Relaxed structures from a DFT study of a regular Al-O bond near the interface of amorphous Al2O3 on amorphous In3GaZn2O8

They can include metastable forms and reference structures, such as a clean host or a free molecule. Learned potentials proposed many of the starting structures, and made any amorphous part.

A reaction's end (Al52Ga10H2In30O158Zn20), relaxed in r2SCAN:
272
Lattice="11 0 0 0 11 0 0 0 26.1985" pbc="T T T"
In 8.282 3.523 0.332
O 7.533 9.46 0.276
O 0.425 10.075 0.281
O 5.566 7.129 0.616
In 2.57 3.714 0.669
Zn 6.895 0.225 0.796
Zn 3.608 0.31 0.788
Ga 5.737 5.239 1.042
O 9.229 5.207 0.975
In 3.491 7.429 1.108
O 5.96 3.173 1.15
O 1.34 7.679 1.166
In 9.372 9.133 1.194
O 3.859 5.199 1.429
In 0.115 5.982 1.441
O 9.192 2.274 1.691
Zn 0.064 2.387 1.68
O 3.289 9.645 1.755
O 3.294 2.007 1.923
Zn 1.36 9.687 2.012
O 1.042 3.969 2.299
O 5.853 0.099 2.442
O 9.426 7.473 2.466
O 0.872 0.776 2.627
O 8.87 10.561 2.626
Zn 8.456 5.706 2.697
In 5.343 2.111 2.799
O 6.525 5.61 2.762
O 3.964 7.246 3.176
Zn 4.151 5.175 3.429
Ga 2.36 1.528 3.5
Zn 8.868 2.734 3.52
Ga 10.345 0.079 3.596
O 0.583 6.497 3.636
In 4.309 9.442 3.581
O 0.248 9.415 3.656
O 7.17 1.965 3.948
O 9.442 4.511 4.018
O 4.715 3.506 4.213
Ga 10.198 7.7 4.159
O 6.182 8.915 4.214
In 7.273 10.704 4.169
O 3.571 0.357 4.29
In 0.655 4.421 4.343
Zn 2.334 7.107 4.295
O 10.05 1.537 4.626
In 6.431 6.877 4.58
O 2.672 5.279 4.834
O 1.791 2.571 4.907
O 8.544 7.126 5.066
O 2.972 8.7 5.229
Zn 1.205 9.459 5.392
In 6.326 2.874 5.638
O 8.885 10.173 5.573
O 6.851 4.987 5.69
O 10.861 8.086 5.926
O 6.358 0.487 5.996
Zn 4.319 0.501 6.062
In 8.961 5.003 6.073
In 3.164 3.887 6.202
O 0.11 4.834 6.328
O 5.183 6.94 6.288
In 9.169 1.058 6.487
Zn 1.201 1.578 6.536
O 4.53 2.372 6.628
O 8.148 2.96 6.759
In 8.891 8.418 6.875
O 1.228 10.645 6.862
Zn 0.398 6.557 7.096
In 3.902 8.255 7.143
Zn 5.875 5.482 7.332
O 10.645 1.929 7.557
O 4.303 10.302 7.621
O 2.132 2.846 7.737
O 9.381 6.429 7.679
O 1.803 7.758 7.88
O 7.181 8.747 8.023
In 6.432 10.76 8.015
O 4.183 4.724 8.085
Ga 0.949 9.471 8.22
O 8.361 0.55 8.382
In 3.999 2.556 8.715
O 10.19 9.162 8.789
O 5.95 1.717 8.914
In 7.783 2.774 8.86
O 6.841 4.822 8.926
In 0.394 3.026 9.105
Zn 8.649 5.597 9.267
O 4.377 8.045 9.263
O 9.457 3.847 9.698
Zn 2.304 7.503 9.823
O 1.812 9.663 9.85
In 3.947 10.123 9.874
O 3.248 1.091 10.012
In 6.575 8.189 9.962
In 4.847 5.2 10.062
In 9.286 0.071 10.158
O 6.066 10.236 10.203
Ga 10.173 8.049 10.336
O 10.849 1.365 10.414
O 1.861 3.737 10.384
O 8.518 7.203 10.418
O 0.547 6.904 10.61
Zn 1.486 0.443 10.678
O 4.647 3.249 10.728
Zn 5.97 1.622 10.92
O 7.962 1.655 10.869
O 3.22 6.303 11.061
O 6.028 6.495 11.168
O 9.864 9.516 11.508
Ga 3.015 2.739 11.569
In 9.254 2.932 11.836
In 1.445 5.305 11.835
O 3.724 9.54 12.006
Zn 7.892 6.362 12.137
O 2.102 1.293 12.333
In 4.491 7.486 12.296
O 10.86 4.001 12.4
O 7.941 4.501 12.553
O 6.252 8.598 12.637
O 5.286 1.247 12.68
Zn 5.505 10.365 12.778
O 2.893 4.067 12.852
O 10.01 1.408 13.303
Ga 9.912 8.967 13.286
O 8.694 7.563 13.483
Ga 0.829 1.452 13.607
In 2.446 9.479 13.636
O 0.616 8.386 13.717
O 0.91 5.668 14.005
O 3.393 7.534 13.997
Al 10.949 4.23 14.125
Ga 5.87 2.067 14.193
O 5.668 3.912 14.223
Al 7.525 4.215 14.248
Zn 3.838 4.512 14.356
O 7.681 2.415 14.462
In 7.118 8.515 14.554
O 1.301 10.958 14.574
O 0.903 2.893 14.748
O 6.326 10.459 14.656
O 9.389 9.929 14.799
O 9.416 4.521 14.946
Al 0.741 7.095 14.931
In 9.129 1.09 15.209
O 7.256 5.713 15.311
O 3.045 9.393 15.711
O 10.193 7.258 15.835
Al 3.624 7.643 15.841
O 5.218 1.58 15.915
O 4.027 5.77 15.897
Al 8.954 5.971 15.9
O 5.6 7.687 15.915
O 1.903 6.894 16.213
Al 6.124 0.072 16.272
O 2.97 3.535 16.302
Al 9.745 8.962 16.282
Al 1.801 10.534 16.263
Al 5.755 5.856 16.361
Al 1.191 2.662 16.509
O 8.06 8.474 16.596
O 10.357 2.086 16.711
Al 2.353 5.205 16.697
O 7.808 0.406 16.777
O 2.01 1.154 16.886
Al 4.511 2.874 16.948
O 0.254 9.736 16.922
O 0.602 4.335 17.066
O 5.714 4.185 17.207
Al 9.747 3.595 17.44
O 5.475 9.853 17.371
O 8.857 5.166 17.472
Al 6.518 8.283 17.461
O 8.015 2.895 17.842
O 3.836 7.761 17.846
O 6.602 6.42 17.937
Al 7.249 4.477 18.09
O 2.565 10.263 18.203
Al 7.89 1.235 18.335
Al 4.066 9.417 18.323
O 4.167 2.028 18.44
O 2.503 5.327 18.457
Al 2.497 1.147 18.707
Al 0.8 9.637 18.654
O 1.396 2.611 18.82
Al 2.675 6.994 18.929
O 6.438 0.611 19.143
Al 1.048 4.409 19.081
O 1.274 8.007 19.108
O 10.145 3.526 19.248
O 6.809 8.569 19.215
O 10.121 9.123 19.278
O 9.307 0.91 19.356
O 0.777 0.241 19.535
Al 10.856 1.882 19.543
O 10.964 5.769 19.493
Al 7.176 6.836 19.673
O 7.47 4.771 19.848
Al 5.037 1.549 19.941
Al 10.629 7.471 19.911
Al 9.373 5.072 20.072
O 8.875 6.852 20.091
O 4.505 9.384 20.116
Al 6.357 10.011 20.259
Al 9.452 10.389 20.262
O 3.301 0.904 20.404
O 3.367 6.844 20.539
O 5.852 6.409 20.799
O 5.853 2.831 20.929
O 1.734 4.389 20.924
O 7.939 10.269 21.055
Al 6.014 4.642 21.237
O 0.421 1.935 21.277
Al 4.796 7.796 21.277
Al 0.967 0.223 21.42
O 5.529 0.371 21.364
O 2.066 9.838 21.543
Al 3.78 10.501 21.472
Al 2.904 5.544 21.618
O 0.2 7.458 21.596
O 10.414 10.458 21.713
O 9.716 4.742 21.809
O 6.163 8.794 21.924
Al 1.347 3.127 22.099
O 4.28 4.578 22.152
Al 6.427 1.678 22.299
Al 1.709 8.189 22.411
Al 0.184 5.798 22.511
O 3.631 8.292 22.596
Al 7.515 9.617 22.633
O 8.109 2.201 22.696
O 6.996 4.731 22.706
O 1.925 6.346 22.833
O 2.732 2.436 23.009
Al 8.612 3.938 22.983
O 3.965 10.925 23.277
O 0.997 0.438 23.42
O 0.637 4.096 23.352
O 8.975 9.04 23.439
Al 10.496 10.087 23.414
Al 4.112 3.442 23.511
O 6.969 0.068 23.582
O 5.532 2.391 23.681
Al 2.638 0.868 23.861
O 10.181 6.327 23.887
O 0.729 8.841 23.89
H 9.415 5.625 24.061
O 5.093 6.42 24.055
Al 6.665 5.716 24.189
Al 4.142 7.837 24.212
Al 8.543 1.433 24.292
H 8.479 5.075 24.266
Al 5.361 10.773 24.366
Al 9.245 7.666 24.494
O 9.858 0.29 24.639
O 9.447 3.133 24.573
O 7.574 7.184 24.8
O 5.337 9.075 24.834
Al 0.135 3.709 24.976
O 3.974 3.394 25.296
O 2.803 7.991 25.346
Al 0.569 0.556 25.426
O 2.387 0.548 25.528
O 7.43 1.776 25.648
Al 5.655 2.587 25.589
O 6.554 4.579 25.575
Al 1.014 8.426 25.664
O 5.165 0.753 25.838
Al 6.517 8.195 25.825
O 0.566 2.27 25.936
O 10.21 7.922 25.909
O 0.987 4.885 25.984

A reaction's end (Al52Ga10H2In30O158Zn20), relaxed in r2SCAN:
272
Lattice="11 0 0 0 11 0 0 0 26.1985" pbc="T T T"
O 7.544 9.498 0.218
O 0.33 10.063 0.209
In 8.207 3.468 0.509
O 5.554 7.217 0.643
In 2.578 3.734 0.67
Zn 3.596 0.323 0.761
Zn 6.961 0.252 0.808
O 5.999 3.17 1.138
Ga 5.753 5.333 1.06
In 3.453 7.46 1.095
O 1.285 7.718 1.145
In 9.384 9.07 1.07
O 3.877 5.226 1.416
O 9.406 4.8 1.483
In 0.126 5.986 1.5
O 9.159 2.044 1.718
Zn 0.004 2.459 1.651
O 3.272 9.662 1.732
O 3.314 2.01 1.907
Zn 1.336 9.701 1.948
O 1.116 3.918 2.319
O 5.874 0.092 2.423
O 9.49 7.415 2.361
O 0.872 0.776 2.556
O 8.856 10.407 2.622
In 5.351 2.097 2.787
O 6.547 5.644 2.773
Zn 8.486 5.675 2.941
O 3.912 7.256 3.163
Zn 4.13 5.17 3.423
Ga 10.339 0.064 3.477
Ga 2.341 1.539 3.466
Zn 8.908 2.664 3.534
O 0.261 9.407 3.635
In 4.27 9.443 3.575
O 0.579 6.472 3.654
O 7.177 1.949 3.947
Ga 10.204 7.727 4.105
O 4.742 3.511 4.18
O 9.477 4.387 4.184
O 6.129 8.912 4.246
In 7.265 10.675 4.166
O 3.55 0.362 4.273
Zn 2.322 7.101 4.327
In 0.666 4.399 4.37
O 10.057 1.429 4.625
In 6.409 6.878 4.606
O 2.681 5.266 4.84
O 1.784 2.555 4.905
O 8.553 7.099 4.949
O 2.939 8.71 5.24
Zn 1.17 9.477 5.395
In 6.316 2.878 5.62
O 8.808 10.124 5.622
O 6.883 4.989 5.717
O 10.841 8.073 5.904
Zn 4.312 0.509 6.046
O 6.336 0.483 5.989
In 8.998 4.883 6.178
In 3.118 3.898 6.255
O 5.131 6.894 6.284
O 0.193 4.821 6.391
In 9.175 1 6.499
Zn 1.173 1.573 6.527
O 4.517 2.387 6.613
O 8.114 2.906 6.777
In 8.876 8.366 6.85
O 1.131 10.649 6.879
Zn 0.41 6.567 7.082
In 3.891 8.253 7.137
Zn 5.863 5.455 7.337
O 10.602 2.045 7.484
O 4.294 10.298 7.613
O 9.355 6.394 7.668
O 2.132 2.788 7.765
O 1.794 7.76 7.884
O 7.153 8.698 7.984
In 6.441 10.731 7.993
O 4.163 4.705 8.099
Ga 0.925 9.459 8.237
O 8.368 0.525 8.407
In 4.013 2.518 8.71
O 10.173 9.119 8.797
O 5.952 1.681 8.923
In 7.78 2.744 8.877
O 6.826 4.798 8.937
In 0.381 3.015 9.103
Zn 8.629 5.581 9.286
O 4.372 8.022 9.251
O 9.441 3.836 9.727
Zn 2.284 7.494 9.832
In 6.563 8.149 9.924
O 1.813 9.642 9.854
In 3.957 10.1 9.869
O 3.265 1.064 10.016
In 4.817 5.191 10.07
In 9.261 0.059 10.205
O 6.085 10.194 10.188
O 10.857 1.325 10.363
O 1.821 3.737 10.408
O 8.504 7.186 10.427
Ga 10.159 8.034 10.351
O 0.532 6.889 10.632
Zn 1.498 0.43 10.669
O 4.633 3.234 10.725
Zn 5.953 1.605 10.925
O 7.954 1.66 10.898
O 3.204 6.301 11.07
O 6.018 6.48 11.169
O 9.852 9.499 11.527
Ga 2.998 2.747 11.569
In 9.232 2.947 11.878
In 1.423 5.302 11.868
O 3.739 9.529 12.002
Zn 7.871 6.382 12.164
O 2.099 1.292 12.323
In 4.49 7.472 12.305
O 10.829 4.014 12.469
O 7.971 4.533 12.638
O 5.3 1.224 12.688
O 6.254 8.57 12.675
Zn 5.516 10.341 12.787
O 2.902 4.077 12.851
O 10.014 1.386 13.292
Ga 9.921 8.956 13.307
O 8.704 7.555 13.513
Ga 0.833 1.445 13.604
In 2.454 9.476 13.631
O 0.625 8.377 13.722
O 0.916 5.662 14.047
O 3.39 7.54 14
Ga 5.892 2.037 14.201
O 5.671 3.884 14.246
Al 10.958 4.225 14.199
Al 7.502 4.205 14.304
Zn 3.834 4.467 14.382
O 7.703 2.407 14.464
In 7.137 8.527 14.578
O 1.306 10.948 14.566
O 0.934 2.873 14.748
O 6.35 10.474 14.665
O 9.393 9.918 14.82
Al 0.753 7.104 14.953
O 9.461 4.471 15.136
In 9.154 1.076 15.214
O 7.275 5.698 15.362
O 3.079 9.41 15.703
Al 3.639 7.658 15.842
O 5.245 1.582 15.93
O 4.04 5.787 15.886
O 10.212 7.268 15.864
O 5.617 7.697 15.924
Al 8.955 6.006 15.978
O 1.923 6.924 16.226
Al 6.146 0.077 16.288
O 3.008 3.547 16.274
Al 9.763 8.97 16.316
Al 1.829 10.541 16.255
Al 5.752 5.871 16.387
Al 1.232 2.659 16.516
O 8.078 8.448 16.622
O 10.392 2.07 16.697
Al 2.368 5.219 16.675
O 7.833 0.401 16.786
O 2.075 1.159 16.86
Al 4.534 2.885 16.949
O 0.285 9.747 16.917
O 0.643 4.356 16.997
O 5.718 4.204 17.218
Al 9.764 3.632 17.312
O 5.495 9.863 17.384
Al 6.524 8.29 17.483
O 8.874 5.218 17.568
O 8.027 2.924 17.776
O 3.854 7.775 17.85
O 6.589 6.435 17.963
Al 7.245 4.486 18.11
O 2.586 10.283 18.204
Al 7.905 1.273 18.321
Al 4.079 9.43 18.329
O 2.535 5.333 18.432
O 4.193 2.066 18.451
Al 2.531 1.166 18.697
Al 0.824 9.663 18.653
O 1.423 2.622 18.752
Al 2.686 6.997 18.923
O 6.452 0.664 19.142
O 10.191 3.542 19.125
Al 1.08 4.416 19.052
O 1.307 8.042 19.13
O 6.801 8.586 19.237
O 10.129 9.149 19.244
O 9.312 0.937 19.345
O 0.022 5.808 19.417
O 0.784 0.264 19.515
Al 10.868 1.905 19.489
Al 7.184 6.854 19.69
O 7.467 4.785 19.864
Al 9.411 5.082 19.898
Al 10.637 7.491 19.875
Al 5.06 1.609 19.965
O 8.899 6.857 20.017
O 4.503 9.419 20.121
Al 9.45 10.408 20.241
Al 6.351 10.055 20.262
O 3.309 0.953 20.401
O 3.399 6.836 20.528
O 1.795 4.368 20.888
O 5.901 6.447 20.872
O 5.895 2.886 20.976
O 7.939 10.282 21.045
O 0.427 1.959 21.233
Al 6.107 4.689 21.32
Al 4.792 7.829 21.276
Al 0.949 0.248 21.414
O 5.534 0.425 21.361
O 2.061 9.869 21.519
Al 3.77 10.553 21.459
O 9.822 4.65 21.575
Al 2.91 5.55 21.623
O 0.134 7.494 21.581
O 10.402 10.471 21.698
O 6.13 8.848 21.948
Al 1.327 3.153 22.08
O 4.325 4.626 22.195
Al 6.488 1.719 22.318
Al 1.669 8.206 22.367
Al 0.073 5.812 22.454
O 3.591 8.289 22.58
Al 7.512 9.644 22.632
O 8.152 2.347 22.7
O 7.139 4.896 22.84
O 1.841 6.344 22.784
O 2.716 2.478 23.018
Al 8.804 4.176 22.956
O 0.579 4.093 23.334
O 3.937 10.965 23.27
O 0.981 0.463 23.407
O 8.957 9.004 23.423
Al 10.443 10.084 23.4
O 6.949 0.121 23.536
Al 4.109 3.458 23.518
O 9.718 5.996 23.61
O 5.554 2.443 23.689
O 0.714 8.857 23.837
Al 2.607 0.904 23.865
O 4.907 6.405 24.147
Al 6.493 5.802 24.245
Al 4.068 7.895 24.212
Al 8.575 1.613 24.275
Al 9.169 7.474 24.329
Al 5.354 10.81 24.33
O 9.818 0.38 24.57
O 9.323 3.42 24.622
O 7.443 7.247 24.713
O 5.281 9.117 24.82
Al 0.074 3.825 24.978
O 3.985 3.404 25.309
O 2.744 8.034 25.345
Al 0.508 0.607 25.39
H 9.001 5.588 25.41
O 2.326 0.618 25.542
O 7.436 1.807 25.632
Al 5.647 2.564 25.587
O 6.619 4.7 25.639
Al 0.954 8.408 25.602
O 10.191 7.809 25.731
O 5.16 0.764 25.821
Al 6.478 8.267 25.806
O 0.441 2.328 25.887
O 0.975 4.945 26.003
H 8.865 5.832 26.09

A reaction's end (Al52Ga10H2In30O158Zn20), relaxed in r2SCAN:
272
Lattice="11 0 0 0 11 0 0 0 26.1985" pbc="T T T"
O 0.431 10.112 0.19
In 8.29 3.562 0.281
O 7.471 9.571 0.34
In 2.579 3.736 0.642
O 5.446 7.176 0.671
Zn 3.602 0.354 0.792
Zn 6.964 0.335 0.909
O 9.294 5.174 1.032
Ga 5.74 5.288 0.999
O 5.979 3.199 1.113
In 3.418 7.446 1.127
In 9.336 9.093 1.099
O 1.292 7.736 1.16
O 3.856 5.199 1.425
In 0.125 6.009 1.48
Zn 10.998 2.433 1.606
O 9.118 2.272 1.677
O 3.258 9.685 1.741
O 3.294 2.051 1.932
Zn 1.322 9.761 1.963
O 1.028 3.982 2.255
O 9.421 7.497 2.446
O 5.813 0.16 2.475
O 0.837 0.825 2.559
O 8.844 10.544 2.575
O 6.522 5.638 2.736
Zn 8.45 5.721 2.688
In 5.342 2.187 2.79
O 3.9 7.263 3.187
Zn 4.129 5.208 3.419
Ga 10.315 0.108 3.518
Ga 2.323 1.546 3.475
Zn 8.848 2.757 3.507
O 0.563 6.516 3.64
O 0.241 9.459 3.639
In 4.261 9.455 3.581
O 7.156 1.991 3.954
O 9.439 4.52 4.019
Ga 10.181 7.744 4.142
O 4.708 3.55 4.223
O 6.149 8.921 4.174
In 7.246 10.712 4.161
O 3.468 0.338 4.306
In 0.639 4.426 4.328
Zn 2.301 7.122 4.338
O 10.025 1.532 4.596
In 6.424 6.89 4.569
O 2.645 5.285 4.828
O 1.762 2.587 4.889
O 8.534 7.146 5.049
O 2.948 8.713 5.253
Zn 1.189 9.508 5.375
In 6.31 2.883 5.646
O 8.837 10.175 5.574
O 6.849 5 5.683
O 10.85 8.115 5.913
Zn 4.284 0.501 6.05
O 6.314 0.483 5.98
In 8.956 5.009 6.068
In 3.149 3.897 6.196
O 0.103 4.85 6.319
O 5.175 6.952 6.282
In 9.165 1.06 6.468
Zn 1.187 1.591 6.525
O 4.507 2.372 6.617
O 8.133 2.959 6.753
In 8.875 8.425 6.866
O 1.196 10.662 6.872
Zn 0.386 6.576 7.077
In 3.894 8.261 7.148
Zn 5.87 5.492 7.323
O 10.625 1.97 7.527
O 4.288 10.309 7.628
O 2.124 2.848 7.732
O 9.369 6.441 7.67
O 1.789 7.761 7.883
O 7.168 8.75 8.022
In 6.421 10.764 8.001
O 4.18 4.724 8.077
Ga 0.94 9.473 8.22
O 8.356 0.549 8.367
In 3.993 2.553 8.707
O 10.181 9.166 8.801
O 5.946 1.717 8.904
In 7.784 2.77 8.853
O 6.837 4.822 8.917
In 0.387 3.028 9.097
Zn 8.643 5.599 9.258
O 4.37 8.045 9.266
O 9.451 3.849 9.699
Zn 2.297 7.499 9.824
O 1.808 9.662 9.85
In 3.942 10.123 9.879
O 3.243 1.095 10.017
In 6.57 8.188 9.959
In 9.282 0.056 10.144
In 4.846 5.193 10.056
O 6.061 10.236 10.206
Ga 10.171 8.046 10.344
O 10.841 1.358 10.396
O 1.856 3.728 10.383
O 8.515 7.2 10.418
O 0.545 6.899 10.62
Zn 1.476 0.438 10.677
O 4.647 3.242 10.723
Zn 5.969 1.611 10.912
O 7.963 1.647 10.861
O 3.218 6.295 11.06
O 6.028 6.488 11.163
O 9.866 9.512 11.518
Ga 3.012 2.725 11.561
In 9.257 2.919 11.832
In 1.446 5.293 11.836
O 3.726 9.529 12.013
Zn 7.892 6.353 12.135
O 2.097 1.28 12.333
In 4.491 7.475 12.295
O 10.863 3.984 12.403
O 7.952 4.493 12.565
O 6.256 8.579 12.648
O 5.302 1.231 12.68
Zn 5.519 10.348 12.779
O 2.898 4.053 12.85
O 10.011 1.39 13.306
Ga 9.919 8.953 13.293
O 8.701 7.549 13.487
Ga 0.83 1.429 13.611
In 2.453 9.462 13.648
O 0.622 8.369 13.732
O 0.916 5.648 14.012
O 3.407 7.518 14.006
Al 10.954 4.21 14.127
Ga 5.88 2.053 14.194
O 5.68 3.898 14.231
Al 7.538 4.2 14.259
Zn 3.851 4.501 14.348
O 7.689 2.4 14.473
In 7.126 8.491 14.565
O 1.306 10.941 14.587
O 0.909 2.872 14.75
O 6.341 10.436 14.662
O 9.402 9.908 14.815
Al 0.748 7.074 14.942
O 9.429 4.498 14.963
In 9.132 1.065 15.214
O 7.272 5.691 15.334
O 3.049 9.372 15.723
O 5.229 1.559 15.914
O 4.043 5.748 15.903
Al 8.968 5.941 15.925
O 10.202 7.233 15.852
Al 3.636 7.625 15.851
O 5.614 7.665 15.932
O 1.915 6.868 16.221
Al 6.132 0.05 16.277
O 2.983 3.509 16.301
Al 9.756 8.939 16.299
Al 1.803 10.51 16.278
Al 5.769 5.833 16.379
Al 1.202 2.633 16.505
O 8.07 8.454 16.615
O 10.366 2.054 16.715
Al 2.373 5.18 16.698
O 7.813 0.384 16.792
O 2.017 1.129 16.901
Al 4.524 2.852 16.948
O 0.265 9.708 16.949
O 0.621 4.297 17.086
O 5.728 4.161 17.22
O 5.484 9.838 17.385
Al 9.756 3.553 17.456
O 8.873 5.13 17.498
Al 6.527 8.266 17.479
O 8.023 2.861 17.869
O 3.85 7.748 17.854
O 6.614 6.393 17.961
Al 7.257 4.445 18.115
O 2.573 10.243 18.225
Al 4.08 9.402 18.348
Al 7.901 1.198 18.356
O 4.186 2.002 18.439
O 2.529 5.301 18.456
Al 2.515 1.119 18.725
Al 0.816 9.615 18.687
O 1.412 2.569 18.85
Al 2.699 6.967 18.934
Al 1.078 4.37 19.077
O 1.302 7.982 19.141
O 6.455 0.577 19.179
O 6.814 8.547 19.235
O 10.162 3.488 19.259
O 10.141 9.093 19.307
O 9.309 0.874 19.393
O 0.005 5.735 19.506
O 0.774 0.201 19.587
Al 10.872 1.841 19.569
Al 7.199 6.82 19.686
Al 5.048 1.521 19.942
O 7.502 4.74 19.875
Al 10.653 7.44 19.923
Al 9.4 5.05 20.048
O 8.905 6.823 20.06
O 4.516 9.374 20.139
Al 6.362 9.983 20.298
Al 9.464 10.349 20.298
O 3.343 0.877 20.409
O 3.425 6.801 20.529
O 5.878 2.833 20.904
O 1.786 4.34 20.909
O 5.919 6.389 20.856
O 7.952 10.198 21.097
O 0.416 1.901 21.305
Al 6.085 4.636 21.296
Al 4.811 7.752 21.316
O 5.556 0.368 21.411
Al 0.935 0.185 21.512
Al 3.779 10.474 21.503
Al 2.953 5.498 21.598
O 0.192 7.41 21.622
O 2.066 9.823 21.557
O 9.745 4.724 21.793
O 10.396 10.39 21.777
O 6.137 8.78 21.943
Al 1.41 3.07 22.08
Al 6.424 1.728 22.247
O 4.344 4.572 22.159
Al 1.725 8.159 22.413
Al 0.227 5.721 22.47
O 3.628 8.28 22.605
O 8.145 2.084 22.723
Al 7.529 9.485 22.651
O 7.05 4.574 22.802
O 1.963 6.3 22.797
Al 8.666 3.837 22.904
O 2.813 2.417 22.967
O 0.694 4.029 23.316
H 8.25 6.423 23.272
O 3.962 10.895 23.324
O 1.032 0.464 23.45
Al 4.164 3.434 23.503
O 8.937 8.854 23.483
Al 10.408 9.905 23.453
O 5.553 2.334 23.677
O 7.006 10.924 23.663
Al 2.669 0.902 23.893
O 0.778 8.833 23.865
O 5.216 6.508 23.952
O 10.492 6.187 24.057
Al 8.312 1.09 24.236
Al 6.798 5.849 24.172
Al 4.164 7.838 24.227
Al 5.357 10.754 24.415
Al 9.131 7.335 24.453
O 9.804 0.226 24.567
O 9.31 3.698 24.552
H 0.205 6.165 24.723
Al 0.052 3.84 24.925
O 5.319 9.073 24.898
Al 0.522 0.619 25.329
O 4.012 3.433 25.276
O 7.593 7.123 25.302
O 2.784 7.949 25.332
O 6.606 4.639 25.54
O 2.35 0.77 25.578
O 7.46 1.776 25.618
Al 5.674 2.591 25.58
Al 0.995 8.461 25.641
O 0.307 2.324 25.828
O 10.202 7.905 25.804
O 5.168 0.779 25.851
O 1.011 4.95 25.941
Al 6.473 8.256 25.985
